Relaxed structures: Imm2 Cu2SnTe3(101) on P-3m1 Ge2As2Te5(0001)

1 cell of Cu2SnTe3(101) on 3 of Ge2As2Te5(0001), with [10-1] along [1-100]; the film is strained by −4.3% and −4.5% in the plane and +3.8% along its normal. The learned potential PET-MAD placed the film on the substrate, for up to three pairs of terminations. DFT then relaxed up to 6 Å on each side of the interface, with the rest of the substrate held and the rest of the film rigid, and the same atoms of each slab alone.

The interface (12 As, 8 Cu, 12 Ge, 4 Sn and 42 Te atoms), relaxed in r2SCAN+rVV10:
78
Lattice="0 7.1205 0 -6.1665 -3.5602 0 0 0 60.48" pbc="T T F"
Te -4.11 -2.373 7.771
Te -6.165 1.187 7.771
Te -2.054 1.187 7.771
As -6.166 -3.559 9.335
As -4.11 0.002 9.335
As -2.055 3.562 9.335
Te -6.162 -1.186 11.161
Te -4.107 2.375 11.161
Te -2.051 5.935 11.161
Ge -4.111 -2.374 12.859
Ge -2.056 1.187 12.859
Ge 0 4.747 12.859
Te -4.111 0 14.633
Te 0 0 14.633
Te -2.056 3.56 14.633
Ge -2.056 -1.187 16.407
Ge -4.111 2.373 16.407
Ge 0 2.373 16.407
Te -4.111 -2.374 18.108
Te -2.056 1.187 18.108
Te 0 4.747 18.108
As -4.111 0 19.974
As 0 0 19.974
As -2.056 3.56 19.974
Te -2.056 -1.187 21.508
Te -4.111 2.373 21.508
Te 0 2.373 21.508
Te -4.111 -2.374 24.643
Te -2.056 1.187 24.643
Te 0 4.747 24.643
As -4.111 0 26.177
As 0 0 26.177
As -2.056 3.56 26.177
Te -2.056 -1.187 28.043
Te -4.111 2.373 28.043
Te 0 2.373 28.043
Ge -4.111 -2.374 29.745
Ge -2.056 1.187 29.745
Ge 0 4.747 29.745
Te -4.111 0 31.518
Te 0 0 31.518
Te -2.056 3.56 31.518
Ge -2.056 -1.187 33.292
Ge -4.111 2.373 33.292
Ge 0 2.373 33.292
Te -2.065 1.191 34.939
Te -6.153 1.163 35.02
Te -4.077 4.741 35.031
As -4.249 0.085 36.834
As -2.186 3.607 36.824
As -0.111 0.09 36.888
Te -4.247 2.433 38.368
Te -6.069 -1.227 38.51
Te -1.961 5.877 38.491
Sn -2.325 1.261 40.48
Cu -0.354 5.1 40.582
Cu -4.614 -2.05 40.712
Te -2.451 3.955 41.566
Te -4.64 0.257 41.769
Te -0.2 0.15 41.923
Cu -4.574 0.287 44.288
Cu -0.341 0.238 44.409
Sn -2.43 3.669 44.379
Te -2.477 -0.777 45.234
Te -4.662 2.512 45.485
Te -0.191 2.497 45.471
Cu -4.532 2.696 48.009
Cu -0.311 2.695 47.987
Sn -2.427 -1.013 48.101
Te -2.421 1.644 48.93
Te -4.658 -2.184 49.121
Te -0.193 4.93 49.116
Cu -4.464 -2.085 51.658
Cu -0.387 5.037 51.652
Sn -2.424 1.483 51.84
Te -4.654 0.197 52.734
Te -0.195 0.194 52.738
Te -2.423 4.049 52.776

The strained slab of Imm2 Cu2SnTe3(101) alone (8 Cu, 4 Sn and 12 Te atoms), relaxed in r2SCAN+rVV10:
24
Lattice="0 7.1205 0 -6.1665 -3.5602 0 0 0 25.92" pbc="T T F"
Sn -2.456 1.216 6.582
Cu -4.533 -2.128 7.939
Cu -0.359 4.992 7.934
Te -2.448 3.737 8.008
Te -0.455 0.262 8.347
Te -4.442 0.263 8.364
Cu -4.529 0.274 10.895
Cu -0.36 0.263 10.877
Sn -2.442 3.625 10.874
Te -2.443 -0.817 11.759
Te -4.678 2.526 11.999
Te -0.207 2.511 11.986
Cu -4.548 2.71 14.523
Cu -0.327 2.709 14.501
Sn -2.443 -0.999 14.615
Te -2.437 1.658 15.444
Te -4.674 -2.17 15.636
Te -0.209 4.944 15.63
Cu -4.481 -2.071 18.172
Cu -0.403 5.051 18.166
Sn -2.44 1.497 18.354
Te -4.67 0.212 19.248
Te -0.211 0.209 19.252
Te -2.44 4.063 19.291
